Relaxed structures from a DFT study of Li on Ga's site in Ga2O3 (C2/m)

They can include metastable forms and reference structures, such as a clean host or a free molecule. Learned potentials proposed many of the starting structures, and made any amorphous part.

A periodic cell (Ga67LiO102, net moment 2 μB), relaxed in HSE06:
170
Lattice="-3.3664 -4.563 -11.2802 -1.3865 -12.168 5.6401 -10.8923 6.084 -5.6401" pbc="T T T"
Ga -13.562 1.521 -15.258
O -13.103 -4.565 -13.478
O -13.108 -1.513 -13.49
O -13.101 1.528 -13.485
Ga -10.194 -3.037 -12.955
Ga -10.209 0 -12.939
O -9.218 -1.516 -12.651
O -9.221 -4.559 -12.639
Ga -13.446 -6.086 -12.324
Ga -13.436 -3.033 -12.339
Ga -13.44 0.009 -12.325
O -11.548 -3.039 -11.662
O -11.539 -6.089 -11.646
O -5.421 -4.568 -11.629
O -11.554 0 -11.642
O -13.593 -7.58 -10.887
O -7.471 -6.092 -10.903
O -13.583 -4.59 -10.891
O -7.471 -3.043 -10.91
O -13.601 -1.526 -10.918
Ga -11.702 -7.648 -10.312
Ga -11.689 -4.498 -10.283
Ga -11.714 -10.663 -10.235
Ga -5.574 -6.088 -10.229
Ga -5.584 -3.046 -10.225
Ga -11.717 -1.502 -10.215
Ga -11.715 1.537 -10.232
O -3.654 -6.083 -9.917
O -9.799 -4.571 -9.903
O -9.799 -1.522 -9.916
O -9.795 1.519 -9.922
O -9.833 -7.59 -9.82
Ga -8.813 -9.122 -9.612
Ga -8.796 -6.079 -9.595
Ga -8.81 -3.039 -9.606
Ga -8.812 -0.003 -9.62
O -12.061 -12.168 -9.075
O -12.035 -9.116 -9.085
O -5.895 -7.614 -9.073
O -11.971 -6.086 -9.064
O -5.917 -4.572 -9.073
O -12.037 -3.034 -9.081
O -5.901 -1.517 -9.077
O -12.052 0.017 -9.071
O -12.015 3.067 -9.086
O -8.301 -3.028 -7.851
O -8.361 -12.159 -7.844
O -8.37 -9.115 -7.835
O -8.315 -6.109 -7.835
O -8.351 0.003 -7.848
Ga -5.451 -10.656 -7.303
Ga -11.657 -9.144 -7.305
Ga -5.421 -7.61 -7.304
Ga -5.476 -4.567 -7.294
Ga -11.55 -3.108 -7.291
Ga -5.449 -1.514 -7.297
Ga -11.587 -0.014 -7.294
Ga -11.59 3.041 -7.304
Li -11.645 -6.003 -7.115
O -4.464 -12.175 -7.008
O -10.619 -10.637 -7.018
O -4.45 -9.14 -7.007
O -4.461 -6.077 -7.011
O -10.55 -4.561 -7.001
O -4.481 -3.049 -7.015
O -10.6 -1.529 -7.019
O -10.605 1.518 -7.012
O -10.595 4.559 -7.016
O -10.6 -7.626 -6.907
Ga -8.689 -13.686 -6.686
Ga -8.696 -10.645 -6.681
Ga -8.601 -7.599 -6.653
Ga -8.73 -4.56 -6.702
Ga -2.577 -3.037 -6.677
Ga -8.693 -1.525 -6.688
Ga -8.69 1.519 -6.694
O -6.802 -13.691 -6.009
O -6.794 -10.651 -6.008
O -12.962 -9.137 -6.01
O -6.754 -7.62 -5.996
O -6.813 -4.566 -5.998
O -6.794 -1.507 -6.002
O -6.796 1.529 -6.013
O -13.028 -6.087 -5.895
O -8.853 -12.164 -5.277
O -8.825 -9.136 -5.273
O -8.817 -6.112 -5.27
O -2.717 -4.569 -5.27
O -8.839 -3.018 -5.259
O -2.76 -1.569 -5.268
O -8.849 0.008 -5.277
O -8.848 3.046 -5.285
Ga -6.96 -12.17 -4.599
Ga -6.941 -9.137 -4.581
Ga -13.138 -7.557 -4.614
Ga -6.95 -6.077 -4.584
Ga -6.972 -3.042 -4.6
Ga -6.962 0 -4.602
Ga -6.962 3.041 -4.6
O -11.145 -7.615 -4.453
O -5.053 -15.218 -4.269
O -5.046 -12.168 -4.28
O -5.032 -9.128 -4.274
O -5.041 -6.084 -4.265
O -5.067 -3.051 -4.251
O -11.182 -1.518 -4.263
O -5.055 0.009 -4.259
O -11.178 1.52 -4.266
O -11.186 -4.563 -4.241
Ga -4.078 -13.696 -3.975
Ga -4.062 -10.65 -3.976
Ga -10.189 -9.135 -3.999
Ga -4.05 -7.604 -3.977
Ga -10.196 -6.081 -4.023
Ga -4.059 -4.56 -3.975
Ga -10.199 -3.043 -3.983
Ga -4.085 -1.523 -3.973
Ga -10.191 -0.001 -3.979
Ga -10.193 3.044 -3.988
O -7.283 -10.653 -3.43
O -7.281 -7.61 -3.434
O -7.304 -4.564 -3.429
O -7.292 -1.517 -3.432
O -7.304 1.524 -3.441
O -3.596 -13.694 -2.21
O -3.583 -10.653 -2.213
O -9.755 -9.121 -2.223
O -3.601 -7.603 -2.204
O -9.762 -6.102 -2.233
O -3.608 -4.559 -2.197
O -9.744 -3.046 -2.197
O -3.625 -1.523 -2.195
O -3.615 1.525 -2.2
Ga -6.818 -10.654 -1.653
Ga -6.828 -7.61 -1.66
Ga -6.826 -4.567 -1.669
Ga -6.83 -1.519 -1.666
O -5.829 -12.172 -1.367
O -5.841 -9.126 -1.374
O -5.848 -6.085 -1.364
O -11.991 -4.56 -1.34
O -5.862 -3.044 -1.325
Ga -10.074 -7.609 -1.054
Ga -10.085 -4.581 -1.075
Ga -3.894 -12.167 -1.035
Ga -3.919 -9.133 -1.042
Ga -3.932 -6.088 -1.042
Ga -3.937 -3.041 -1.036
Ga -3.938 0.004 -1.043
O -2.04 -9.117 -0.37
O -8.185 -7.6 -0.372
O -2.045 -6.075 -0.362
O -8.188 -4.569 -0.38
O -2.044 -3.04 -0.366
O -4.132 -10.602 0.367
O -4.098 -7.59 0.366
O -10.233 -6.075 0.36
O -4.105 -4.552 0.377
Ga -2.215 -10.682 1.027
Ga -2.202 -7.624 1.038
Ga -2.201 -4.572 1.045
O -6.445 -9.111 1.378
O -6.436 -6.076 1.37
Ga -5.453 -10.635 1.661
Ga -5.441 -7.599 1.657
O -2.54 -9.139 2.199
O -2.541 -6.09 2.203
O -2.559 -12.173 2.26
Ga -2.085 -12.169 4.011
Ga -2.09 -9.131 3.971

A periodic cell (Ga67LiO102, charge -1, net moment 1 μB), relaxed in HSE06:
170
Lattice="-3.3664 -4.563 -11.2802 -1.3865 -12.168 5.6401 -10.8923 6.084 -5.6401" pbc="T T T"
Ga -13.558 1.52 -15.259
O -13.113 -4.56 -13.477
O -13.113 -1.517 -13.487
O -13.113 1.517 -13.484
Ga -10.193 -3.028 -12.95
Ga -10.207 0.026 -12.934
O -9.218 -4.552 -12.64
O -9.221 -1.504 -12.649
Ga -13.439 -6.087 -12.321
Ga -13.451 -3.032 -12.334
Ga -13.453 0.005 -12.324
O -11.538 -6.08 -11.652
O -11.551 -3.037 -11.662
O -5.414 -4.563 -11.63
O -11.557 -0.003 -11.643
O -13.582 -7.575 -10.887
O -7.464 -6.086 -10.908
O -13.588 -4.583 -10.891
O -7.467 -3.041 -10.907
O -13.608 -1.528 -10.917
Ga -11.684 -7.657 -10.28
Ga -11.684 -4.504 -10.283
Ga -11.716 -10.655 -10.215
Ga -5.573 -6.086 -10.23
Ga -5.575 -3.042 -10.228
Ga -11.716 -1.502 -10.219
Ga -11.71 1.543 -10.246
O -9.793 -7.597 -9.908
O -3.655 -6.083 -9.91
O -9.794 -4.571 -9.907
O -9.797 -1.523 -9.914
O -9.798 1.516 -9.909
Ga -8.803 -9.126 -9.605
Ga -8.794 -6.084 -9.589
Ga -8.806 -3.041 -9.603
Ga -8.809 -0.002 -9.618
O -12.059 -12.17 -9.07
O -12.038 -9.127 -9.081
O -5.892 -7.615 -9.082
O -11.986 -6.079 -9.073
O -5.9 -4.564 -9.076
O -12.036 -3.034 -9.085
O -5.888 -1.517 -9.073
O -12.05 0.015 -9.076
O -12.048 3.054 -9.082
O -8.291 -9.144 -7.852
O -8.254 -6.085 -7.851
O -8.292 -3.024 -7.851
O -8.35 -12.167 -7.842
O -8.349 0 -7.845
Ga -5.457 -10.656 -7.305
Ga -11.554 -9.046 -7.291
Ga -5.474 -7.611 -7.297
Ga -5.47 -4.565 -7.294
Ga -11.548 -3.116 -7.295
Ga -5.431 -1.517 -7.293
Ga -11.582 -0.015 -7.302
Ga -11.588 3.04 -7.312
Li -11.555 -6.082 -7.08
O -4.461 -12.174 -7.009
O -10.603 -10.63 -7.021
O -4.47 -9.131 -7.009
O -10.54 -7.609 -7.008
O -4.478 -6.09 -7.01
O -10.54 -4.556 -7.008
O -4.464 -3.052 -7.015
O -10.598 -1.531 -7.022
O -10.602 1.517 -7.012
O -10.598 4.556 -6.987
Ga -8.691 -13.682 -6.68
Ga -8.694 -10.638 -6.685
Ga -8.723 -7.599 -6.706
Ga -8.721 -4.57 -6.707
Ga -2.543 -3.038 -6.681
Ga -8.689 -1.529 -6.687
Ga -8.685 1.518 -6.689
O -6.795 -13.696 -6.008
O -6.791 -10.664 -6.002
O -12.937 -9.137 -6.012
O -6.806 -7.619 -5.997
O -6.806 -4.554 -5.997
O -6.783 -1.504 -6.003
O -6.786 1.523 -6.006
O -13.01 -6.085 -5.889
O -8.848 -12.177 -5.271
O -8.835 -9.162 -5.257
O -8.829 -6.087 -5.262
O -2.718 -4.577 -5.275
O -8.833 -3.008 -5.258
O -2.745 -1.568 -5.273
O -8.845 0.009 -5.275
O -8.845 3.041 -5.276
Ga -6.955 -12.167 -4.597
Ga -6.967 -9.127 -4.593
Ga -13.107 -7.565 -4.61
Ga -6.972 -6.086 -4.6
Ga -6.964 -3.043 -4.599
Ga -6.951 0 -4.602
Ga -6.959 3.044 -4.596
O -5.042 -15.214 -4.273
O -5.04 -12.17 -4.28
O -5.046 -9.125 -4.277
O -5.051 -6.084 -4.269
O -5.056 -3.046 -4.257
O -11.175 -1.522 -4.267
O -5.043 0.006 -4.256
O -11.176 1.518 -4.271
O -11.191 -7.612 -4.236
O -11.186 -4.562 -4.232
Ga -4.065 -13.694 -3.976
Ga -4.069 -10.643 -3.975
Ga -10.198 -9.128 -3.988
Ga -4.063 -7.603 -3.979
Ga -10.201 -6.089 -4.011
Ga -4.061 -4.563 -3.981
Ga -10.191 -3.048 -3.985
Ga -4.064 -1.524 -3.976
Ga -10.189 -0.003 -3.98
Ga -10.195 3.043 -3.986
O -7.273 -10.654 -3.426
O -7.29 -7.608 -3.428
O -7.298 -4.562 -3.432
O -7.287 -1.513 -3.433
O -7.296 1.523 -3.439
O -3.591 -13.691 -2.212
O -3.59 -10.648 -2.213
O -9.736 -9.133 -2.207
O -3.606 -7.602 -2.206
O -9.739 -6.091 -2.218
O -3.608 -4.563 -2.203
O -9.74 -3.042 -2.198
O -3.62 -1.521 -2.195
O -3.618 1.528 -2.195
Ga -6.811 -10.656 -1.651
Ga -6.834 -7.608 -1.657
Ga -6.826 -4.564 -1.67
Ga -6.826 -1.515 -1.665
O -5.817 -12.171 -1.363
O -5.842 -9.123 -1.369
O -5.849 -6.085 -1.365
O -5.851 -3.041 -1.36
O -11.982 -4.561 -1.342
Ga -10.07 -7.608 -1.059
Ga -10.071 -4.578 -1.068
Ga -3.872 -12.169 -1.033
Ga -3.919 -9.131 -1.04
Ga -3.932 -6.087 -1.043
Ga -3.934 -3.042 -1.038
Ga -3.934 0.003 -1.04
O -2.038 -9.115 -0.373
O -8.183 -7.603 -0.362
O -2.04 -6.08 -0.369
O -8.182 -4.564 -0.379
O -2.041 -3.043 -0.37
O -4.127 -10.598 0.367
O -4.095 -7.592 0.366
O -10.231 -6.078 0.363
O -4.097 -4.56 0.368
Ga -2.21 -10.689 1.03
Ga -2.194 -7.628 1.032
Ga -2.2 -4.573 1.041
O -6.44 -9.113 1.381
O -6.43 -6.08 1.368
Ga -5.445 -10.636 1.665
Ga -5.437 -7.6 1.662
O -2.536 -9.139 2.198
O -2.525 -6.098 2.196
O -2.587 -12.168 2.266
Ga -2.078 -12.171 4.005
Ga -2.084 -9.133 3.97

A periodic cell (Ga67LiO102, charge -2), relaxed in HSE06:
170
Lattice="-3.3664 -4.563 -11.2802 -1.3865 -12.168 5.6401 -10.8923 6.084 -5.6401" pbc="T T T"
Ga -13.569 1.517 -15.26
O -13.104 -4.566 -13.493
O -13.11 -1.522 -13.49
O -13.107 1.516 -13.487
Ga -10.198 -3.04 -12.941
Ga -10.214 0.002 -12.938
O -9.217 -1.514 -12.658
O -9.207 -4.554 -12.647
Ga -13.432 -6.087 -12.334
Ga -13.44 -3.047 -12.331
Ga -13.469 -0.001 -12.328
O -11.546 -6.084 -11.653
O -11.552 -3.041 -11.658
O -11.566 0.001 -11.652
O -5.404 -4.56 -11.645
O -13.601 -7.611 -10.92
O -7.459 -6.081 -10.92
O -13.592 -4.565 -10.925
O -7.458 -3.036 -10.922
O -13.612 -1.519 -10.922
Ga -11.714 -10.646 -10.234
Ga -11.711 -7.605 -10.233
Ga -5.579 -6.084 -10.223
Ga -11.693 -4.565 -10.222
Ga -5.573 -3.038 -10.224
Ga -11.716 -1.523 -10.238
Ga -11.723 1.519 -10.24
O -9.806 -7.603 -9.928
O -3.654 -6.089 -9.923
O -9.783 -4.562 -9.921
O -9.809 -1.522 -9.939
O -9.809 1.512 -9.907
Ga -8.81 -9.109 -9.598
Ga -8.793 -6.086 -9.576
Ga -8.795 -3.036 -9.581
Ga -8.816 -0.013 -9.606
O -12.046 -12.169 -9.077
O -12.058 -9.13 -9.074
O -5.868 -7.622 -9.089
O -12.068 -6.093 -9.086
O -5.88 -4.561 -9.08
O -12.067 -3.034 -9.089
O -5.858 -1.501 -9.091
O -12.061 0.001 -9.08
O -12.066 3.038 -9.079
O -8.213 -6.186 -7.894
O -8.212 -2.939 -7.9
O -8.358 -12.16 -7.83
O -8.362 -9.136 -7.826
O -8.359 0.01 -7.837
Ga -5.449 -10.648 -7.299
Ga -11.597 -9.117 -7.298
Ga -5.466 -7.605 -7.301
Ga -11.572 -6.057 -7.302
Ga -5.528 -4.564 -7.271
Ga -11.569 -3.069 -7.305
Ga -5.458 -1.522 -7.303
Ga -11.588 -0.009 -7.306
Ga -11.598 3.038 -7.308
O -4.46 -12.169 -7.011
O -10.619 -10.646 -7.006
O -4.458 -9.128 -7.019
O -10.614 -7.604 -7.016
O -4.479 -6.081 -7.028
O -10.63 -4.563 -7.039
O -4.476 -3.049 -7.027
O -10.609 -1.523 -7.024
O -10.612 1.52 -7.015
O -10.611 4.557 -7.011
Li -8.658 -4.56 -6.776
Ga -8.688 -13.685 -6.67
Ga -8.698 -10.632 -6.664
Ga -8.678 -7.534 -6.696
Ga -2.575 -3.05 -6.686
Ga -8.672 -1.59 -6.702
Ga -8.689 1.507 -6.68
O -6.789 -13.683 -6.01
O -6.786 -10.663 -6
O -12.951 -9.135 -6.007
O -6.768 -7.654 -5.987
O -12.944 -6.099 -6
O -6.764 -1.472 -5.993
O -6.783 1.543 -6.006
O -6.72 -4.564 -5.895
O -8.852 -12.175 -5.264
O -8.848 -9.175 -5.258
O -2.728 -4.565 -5.277
O -2.721 -1.526 -5.275
O -8.84 0.044 -5.272
O -8.849 3.05 -5.275
O -8.829 -6.24 -5.212
O -8.826 -2.89 -5.219
Ga -6.942 -12.155 -4.601
Ga -6.955 -9.111 -4.593
Ga -13.104 -7.607 -4.6
Ga -6.995 -6.056 -4.62
Ga -6.993 -3.068 -4.622
Ga -6.953 -0.011 -4.599
Ga -6.951 3.04 -4.6
O -5.035 -15.21 -4.281
O -5.02 -12.164 -4.275
O -5.025 -9.137 -4.263
O -11.206 -7.621 -4.254
O -11.172 -4.57 -4.255
O -11.197 -1.519 -4.259
O -5.029 0.021 -4.267
O -11.177 1.511 -4.278
O -5.049 -6.092 -4.238
O -5.05 -3.029 -4.242
Ga -4.049 -13.692 -3.981
Ga -4.031 -10.648 -3.978
Ga -10.198 -9.134 -3.984
Ga -4.061 -7.604 -3.974
Ga -10.178 -6.103 -4.002
Ga -4.084 -4.559 -3.982
Ga -10.171 -3.04 -4.006
Ga -4.067 -1.514 -3.974
Ga -10.184 -0.011 -3.994
Ga -10.199 3.035 -3.985
O -7.269 -10.644 -3.431
O -7.254 -7.614 -3.417
O -7.334 -4.563 -3.399
O -7.256 -1.508 -3.423
O -7.281 1.527 -3.437
O -3.603 -13.698 -2.203
O -3.587 -10.65 -2.199
O -9.749 -9.131 -2.202
O -3.6 -7.602 -2.196
O -9.761 -6.094 -2.202
O -3.605 -4.558 -2.202
O -9.756 -3.044 -2.206
O -3.595 -1.51 -2.201
O -3.593 1.531 -2.2
Ga -6.823 -10.647 -1.656
Ga -6.82 -7.605 -1.653
Ga -6.837 -4.561 -1.652
Ga -6.822 -1.518 -1.656
O -5.837 -12.168 -1.374
O -5.833 -9.128 -1.351
O -11.993 -4.567 -1.368
O -5.844 -3.043 -1.356
O -5.846 -6.079 -1.342
Ga -10.075 -4.567 -1.06
Ga -3.929 -12.174 -1.043
Ga -3.92 -9.126 -1.039
Ga -10.077 -7.61 -1.049
Ga -3.935 -6.076 -1.041
Ga -3.935 -3.033 -1.039
Ga -3.931 0.007 -1.03
O -2.046 -9.114 -0.359
O -8.177 -7.604 -0.363
O -2.045 -6.079 -0.367
O -8.189 -4.57 -0.361
O -2.045 -3.045 -0.371
O -4.088 -10.643 0.367
O -4.096 -7.596 0.377
O -10.239 -6.091 0.368
O -4.097 -4.56 0.378
Ga -2.183 -10.651 1.036
Ga -2.202 -7.611 1.046
Ga -2.2 -4.571 1.041
O -6.42 -9.114 1.377
O -6.433 -6.073 1.381
Ga -5.428 -10.634 1.666
Ga -5.44 -7.589 1.674
O -2.549 -12.167 2.204
O -2.545 -9.133 2.206
O -2.544 -6.088 2.207
Ga -2.086 -12.17 3.976
Ga -2.079 -9.127 3.977

A periodic cell (Ga67LiO102, net moment 2 μB), relaxed in DD-r2SCAN (26.5% exact exchange):
170
Lattice="-3.3153 -4.5262 -11.2031 -1.3831 -12.0698 5.6015 -10.7797 6.0349 -5.6015" pbc="T T T"
Ga -13.4 1.508 -15.154
O -12.946 -4.529 -13.385
O -12.952 -1.501 -13.398
O -12.941 1.517 -13.393
Ga -10.079 -3.013 -12.866
Ga -10.094 -0.001 -12.851
O -9.109 -4.522 -12.554
O -9.106 -1.504 -12.566
Ga -13.284 -3.009 -12.253
Ga -13.296 -6.037 -12.24
Ga -13.287 0.01 -12.24
O -11.405 -6.04 -11.56
O -11.415 -3.013 -11.579
O -11.419 0.001 -11.559
O -5.347 -4.531 -11.546
O -13.448 -7.52 -10.818
O -7.383 -6.044 -10.832
O -13.436 -4.554 -10.82
O -7.383 -3.018 -10.839
O -13.454 -1.513 -10.848
Ga -11.586 -10.58 -10.171
Ga -11.574 -7.589 -10.246
Ga -5.503 -6.039 -10.16
Ga -11.56 -4.461 -10.213
Ga -5.515 -3.022 -10.156
Ga -11.587 1.524 -10.161
Ga -11.589 -1.49 -10.146
O -9.687 1.506 -9.851
O -3.603 -6.034 -9.844
O -9.691 -4.535 -9.831
O -9.69 -1.51 -9.844
O -9.726 -7.529 -9.742
Ga -8.706 -0.003 -9.552
Ga -8.706 -9.049 -9.547
Ga -8.69 -6.03 -9.529
Ga -8.704 -3.016 -9.538
O -11.936 -12.071 -9.013
O -11.919 -9.047 -9.032
O -5.829 -7.553 -9.01
O -11.853 -6.04 -9.001
O -5.853 -4.535 -9.011
O -11.916 -3.01 -9.019
O -5.837 -1.505 -9.015
O -11.929 0.016 -9.008
O -11.9 3.04 -9.022
O -8.261 -12.06 -7.791
O -8.264 -9.041 -7.783
O -8.207 -6.059 -7.783
O -8.199 -3.005 -7.796
O -8.25 0.001 -7.793
Ga -5.392 -10.569 -7.253
Ga -11.552 -9.078 -7.267
Ga -5.356 -7.548 -7.254
Ga -11.473 3.015 -7.255
Ga -5.416 -4.53 -7.246
Ga -11.434 -3.085 -7.242
Ga -5.388 -1.502 -7.248
Ga -11.468 -0.016 -7.244
Li -11.532 -5.945 -7.077
O -4.407 -12.076 -6.962
O -10.506 -10.548 -6.975
O -4.392 -9.068 -6.961
O -4.401 -6.026 -6.966
O -10.434 -4.523 -6.956
O -4.423 -3.026 -6.97
O -10.485 -1.519 -6.974
O -10.49 1.505 -6.966
O -10.482 4.522 -6.968
O -10.483 -7.561 -6.914
Ga -8.63 -4.525 -6.654
Ga -8.593 -13.575 -6.64
Ga -8.602 -10.557 -6.635
Ga -8.495 -7.537 -6.611
Ga -2.538 -3.011 -6.629
Ga -8.596 -1.515 -6.641
Ga -8.593 1.506 -6.647
O -6.725 -13.58 -5.964
O -6.719 -10.562 -5.962
O -12.823 -9.061 -5.964
O -6.672 -7.559 -5.95
O -6.734 -4.531 -5.952
O -6.714 -1.496 -5.957
O -6.716 1.515 -5.967
O -12.885 -6.039 -5.853
O -8.756 3.02 -5.252
O -8.763 -12.064 -5.245
O -8.741 -9.055 -5.244
O -8.73 -6.068 -5.24
O -2.682 -4.531 -5.238
O -8.747 -2.995 -5.226
O -2.722 -1.555 -5.237
O -8.757 0.007 -5.244
Ga -6.888 -12.071 -4.568
Ga -6.87 -9.063 -4.55
Ga -12.997 -7.497 -4.578
Ga -6.876 -6.029 -4.553
Ga -6.896 -3.017 -4.569
Ga -6.887 -0.001 -4.571
Ga -6.888 3.014 -4.569
O -11.042 -7.554 -4.39
O -5 -15.097 -4.238
O -4.994 -12.07 -4.249
O -4.979 -9.053 -4.242
O -4.986 -6.034 -4.233
O -11.075 -4.525 -4.206
O -5.01 -3.026 -4.22
O -11.069 -1.506 -4.23
O -4.999 0.009 -4.227
O -11.065 1.508 -4.234
Ga -10.085 -9.057 -3.967
Ga -10.092 -6.035 -3.993
Ga -10.089 -3.019 -3.956
Ga -10.08 -0.002 -3.95
Ga -10.083 3.018 -3.961
Ga -4.029 -13.586 -3.95
Ga -4.012 -10.563 -3.949
Ga -3.999 -7.543 -3.95
Ga -4.006 -4.523 -3.948
Ga -4.029 -1.51 -3.945
O -7.217 -10.566 -3.406
O -7.213 -7.548 -3.411
O -7.236 -4.527 -3.407
O -7.223 -1.505 -3.408
O -7.235 1.511 -3.417
O -3.548 -13.585 -2.198
O -3.535 -10.568 -2.2
O -9.646 -9.05 -2.205
O -3.554 -7.542 -2.189
O -9.654 -6.052 -2.217
O -3.561 -4.522 -2.182
O -9.638 -3.02 -2.182
O -3.579 -1.512 -2.18
O -3.568 1.513 -2.185
Ga -6.762 -4.531 -1.659
Ga -6.766 -1.507 -1.654
Ga -6.753 -10.57 -1.642
Ga -6.764 -7.55 -1.649
O -5.766 -12.075 -1.362
O -5.779 -9.054 -1.369
O -5.787 -6.037 -1.358
O -11.873 -4.523 -1.334
O -5.802 -3.021 -1.317
Ga -9.985 -4.544 -1.068
Ga -3.849 -12.071 -1.028
Ga -3.877 -9.06 -1.036
Ga -9.975 -7.549 -1.048
Ga -3.89 -6.04 -1.035
Ga -3.895 -3.017 -1.028
Ga -3.896 0.003 -1.035
O -2.017 -9.043 -0.363
O -8.103 -7.54 -0.365
O -2.021 -6.026 -0.355
O -8.105 -4.534 -0.376
O -2.02 -3.016 -0.358
O -4.092 -10.519 0.359
O -4.061 -7.529 0.359
O -10.139 -6.029 0.352
O -4.068 -4.515 0.37
Ga -2.194 -10.595 1.019
Ga -2.183 -7.562 1.031
Ga -2.182 -4.535 1.038
O -6.386 -9.039 1.371
O -6.378 -6.027 1.363
Ga -5.386 -7.538 1.646
Ga -5.395 -10.55 1.65
O -2.552 -12.072 2.245
O -2.529 -9.064 2.184
O -2.528 -6.041 2.189
Ga -2.082 -9.058 3.943
Ga -2.076 -12.071 3.982

A periodic cell (Ga67LiO102, charge -1, net moment 1 μB), relaxed in DD-r2SCAN (26.5% exact exchange):
170
Lattice="-3.3153 -4.5262 -11.2031 -1.3831 -12.0698 5.6015 -10.7797 6.0349 -5.6015" pbc="T T T"
Ga -13.4 1.507 -15.156
O -12.958 -4.524 -13.385
O -12.959 -1.506 -13.396
O -12.959 1.504 -13.394
Ga -10.08 -3.001 -12.862
Ga -10.094 0.029 -12.847
O -9.108 -4.514 -12.555
O -9.111 -1.489 -12.565
Ga -13.29 -6.038 -12.236
Ga -13.302 -3.007 -12.25
Ga -13.303 0.004 -12.241
O -11.407 -6.031 -11.565
O -11.42 -3.011 -11.579
O -11.426 -0.003 -11.561
O -5.342 -4.527 -11.549
O -13.438 -7.515 -10.817
O -7.379 -6.037 -10.837
O -13.444 -4.547 -10.821
O -7.381 -3.016 -10.836
O -13.463 -1.515 -10.847
Ga -11.559 -7.598 -10.21
Ga -5.504 -6.037 -10.162
Ga -11.558 -4.466 -10.213
Ga -5.507 -3.017 -10.16
Ga -11.59 -1.49 -10.151
Ga -11.585 1.53 -10.177
Ga -11.589 -10.57 -10.148
O -9.688 -7.535 -9.836
O -3.606 -6.035 -9.841
O -9.688 -4.535 -9.835
O -9.69 -1.512 -9.843
O -9.691 1.502 -9.839
Ga -8.706 -0.003 -9.552
Ga -8.699 -9.051 -9.538
Ga -8.69 -6.035 -9.521
Ga -8.703 -3.018 -9.535
O -11.938 -12.073 -9.009
O -11.919 -9.054 -9.02
O -5.828 -7.554 -9.021
O -11.866 -6.031 -9.006
O -5.837 -4.528 -9.015
O -11.917 -3.009 -9.023
O -5.825 -1.504 -9.011
O -11.93 0.015 -9.014
O -11.929 3.029 -9.02
O -8.251 -12.067 -7.789
O -8.19 -9.069 -7.798
O -8.151 -6.036 -7.797
O -8.191 -3.001 -7.797
O -8.25 -0.001 -7.791
Ga -5.399 -10.57 -7.256
Ga -11.465 -0.018 -7.253
Ga -11.472 3.015 -7.263
Ga -11.44 -8.969 -7.243
Ga -5.415 -7.55 -7.248
Ga -5.411 -4.529 -7.246
Ga -11.434 -3.094 -7.246
Ga -5.372 -1.505 -7.244
O -4.406 -12.076 -6.964
O -10.49 -10.541 -6.976
O -4.414 -9.058 -6.964
O -10.425 -7.548 -6.964
Li -11.434 -6.033 -7.034
O -4.422 -6.042 -6.965
O -10.423 -4.519 -6.963
O -4.409 -3.028 -6.971
O -10.485 -1.522 -6.978
O -10.489 1.504 -6.967
O -10.485 4.519 -6.944
Ga -8.623 -7.536 -6.658
Ga -8.621 -4.535 -6.658
Ga -8.597 -13.571 -6.634
Ga -8.6 -10.55 -6.639
Ga -2.507 -3.014 -6.637
Ga -8.594 -1.518 -6.64
Ga -8.59 1.505 -6.643
O -6.719 -13.585 -5.964
O -6.715 -10.578 -5.957
O -12.804 -9.064 -5.968
O -6.728 -7.557 -5.952
O -6.727 -4.517 -5.951
O -6.706 -1.492 -5.958
O -6.71 1.51 -5.962
O -12.872 -6.036 -5.85
O -8.76 -12.078 -5.239
O -8.745 -9.088 -5.225
O -8.738 -6.037 -5.229
O -2.687 -4.54 -5.244
O -8.742 -2.984 -5.225
O -2.711 -1.554 -5.243
O -8.755 0.008 -5.242
O -8.755 3.016 -5.245
Ga -6.885 -12.069 -4.566
Ga -6.895 -9.053 -4.561
Ga -12.976 -7.505 -4.582
Ga -6.898 -6.036 -4.567
Ga -6.891 -3.017 -4.567
Ga -6.879 0 -4.571
Ga -6.887 3.019 -4.565
O -4.988 -12.072 -4.25
O -4.991 -15.093 -4.244
O -4.993 -9.049 -4.246
O -11.082 -7.552 -4.204
O -4.998 -6.033 -4.237
O -11.077 -4.524 -4.199
O -5.002 -3.02 -4.226
O -11.064 -1.51 -4.235
O -4.99 0.007 -4.224
O -11.065 1.505 -4.239
Ga -4.018 -13.585 -3.952
Ga -4.022 -10.557 -3.95
Ga -10.091 -9.055 -3.961
Ga -4.013 -7.541 -3.952
Ga -10.096 -6.04 -3.986
Ga -4.01 -4.525 -3.953
Ga -10.083 -3.023 -3.958
Ga -10.081 -0.003 -3.952
Ga -10.088 3.018 -3.959
Ga -4.012 -1.51 -3.948
O -7.207 -10.568 -3.402
O -7.222 -7.546 -3.404
O -7.229 -4.524 -3.408
O -7.22 -1.5 -3.408
O -7.23 1.511 -3.415
O -3.547 -13.581 -2.201
O -3.546 -10.561 -2.201
O -9.633 -9.06 -2.193
O -3.561 -7.541 -2.192
O -9.637 -6.042 -2.205
O -3.564 -4.525 -2.188
O -9.636 -3.017 -2.183
O -3.575 -1.508 -2.18
O -3.573 1.517 -2.18
Ga -6.763 -4.528 -1.658
Ga -6.764 -1.502 -1.652
Ga -6.748 -10.57 -1.64
Ga -6.771 -7.547 -1.645
O -5.757 -12.073 -1.357
O -5.782 -9.049 -1.363
O -5.789 -6.036 -1.358
O -5.792 -3.017 -1.352
O -11.866 -4.525 -1.337
Ga -9.972 -7.547 -1.053
Ga -9.974 -4.541 -1.062
Ga -3.832 -12.071 -1.029
Ga -3.88 -9.058 -1.034
Ga -3.891 -6.037 -1.035
Ga -3.894 -3.017 -1.03
Ga -3.895 0.003 -1.032
O -2.016 -9.041 -0.367
O -8.103 -7.542 -0.357
O -2.018 -6.031 -0.363
O -8.102 -4.529 -0.374
O -2.019 -3.018 -0.364
O -4.09 -10.514 0.359
O -4.06 -7.531 0.359
O -10.139 -6.03 0.355
O -4.062 -4.523 0.362
Ga -2.192 -10.602 1.02
Ga -2.178 -7.566 1.025
Ga -2.183 -4.537 1.033
O -6.383 -9.04 1.374
O -6.374 -6.03 1.362
Ga -5.39 -10.55 1.653
Ga -5.384 -7.538 1.651
O -2.575 -12.07 2.247
O -2.526 -9.065 2.183
O -2.514 -6.049 2.181
Ga -2.078 -9.06 3.942
Ga -2.071 -12.073 3.975
